Orthorhombic HfZrTi2As2 from first principles

HfZrTi2As2 was modelled from HfZrTi2As2 (I4mm; itself a constructed crystal) by rearranging the Zr and Hf atoms into a pattern of space group Cmmm.

Method
The geometry is from r2SCAN (our DFT code, 500 eV cutoff) under symmetry constraints. Single-point runs followed with the hybrid HSE06 (our DFT code). Values from PBEsol (our DFT code) and the machine-learned potential MACE-MPA-0 follow a separate relaxation.

Computing times, on virtual CPUs of a shared AMD EPYC server
Method | k-points | One run
r2SCAN (our DFT code) | 6×6×6 | 2 min on 1 CPU
r2SCAN (VASP) | 6×6×6 | not given
PBEsol (our DFT code) | 6×6×6 | 74 s on 1 CPU
v2-sregTM (VASP) | 6×6×6 | not given
SCAN (VASP) | 6×6×6 | not given
HSE06 (our DFT code) | 6×6×6 | 1.9 min on 12 CPUs
MACE-MPA-0 | n/a | under 1 s on 1 CPU
PBEsol+DMFT (w2dynamics) | 6×8×8 | not given
One run is the wall time to compute the 12-atom cell from scratch, at fixed geometry with those k-points, plus any analysis of its bands, orbitals and charges, which differs between methods. DMFT's k-points and times are for primitive cells, which can have fewer atoms, and one run covers its bands and all the iterations of its loop.

HSE06 tends to make a metal's bands too wide and its moments too large, so a GGA is often nearer to measurement. The density of states is a broadened average over interpolated bands, and can be 20% or more from the value at the Fermi level itself. The k-mesh alone can make changes of about 3% in the density of states, so its trend here is hardly resolved.

Structure
{"space_group": "Cmmm (No. 65)", "abc_angstrom": [5.328, 14.765, 5.328], "angles": [90, 90, 90], "sites": [["Ti", "8o", 0.2496, 0, 0.2508], ["As", "4j", 0, 0.3694, 0.5], ["As", "4i", 0, 0.1297, 0], ["Zr", "4i", 0, 0.3207, 0], ["Hf", "4j", 0, 0.1783, 0.5]]}

Properties
Formation energy (eV/atom): r2SCAN gives −1.056, PBEsol gives −1.019, MACE-MPA-0 gives −0.940
Volume per atom (Å³): r2SCAN gives 17.47, PBEsol gives 17.01, MACE-MPA-0 gives 17.32
Bulk modulus (GPa): PBEsol gives 152, MACE-MPA-0 gives 162
Density of states within 0.4 eV of E_F (states/eV per atom): r2SCAN gives 0.54, HSE06 gives 0.42, PBEsol gives 0.58
Shear modulus (GPa): PBEsol gives 77, MACE-MPA-0 gives 80
Debye temperature from elasticity (K): PBEsol gives 390, MACE-MPA-0 gives 399

It has no band gap in r2SCAN. It has none in HSE06 either. Dynamical mean-field theory (PBEsol+DMFT in w2dynamics; U = 3.7 eV and J = 0.57 eV on Ti d; a static U of 2 eV on As p) describes the paramagnet at 600 K. Such results depend on U and J, and some true Mott insulators stay metals. The paramagnet is a Fermi liquid. It has a mass enhancement of 1.2 and no large unscreened d moment.

Stability
At 0 K, PBEsol finds no imaginary vibration at the zone centre.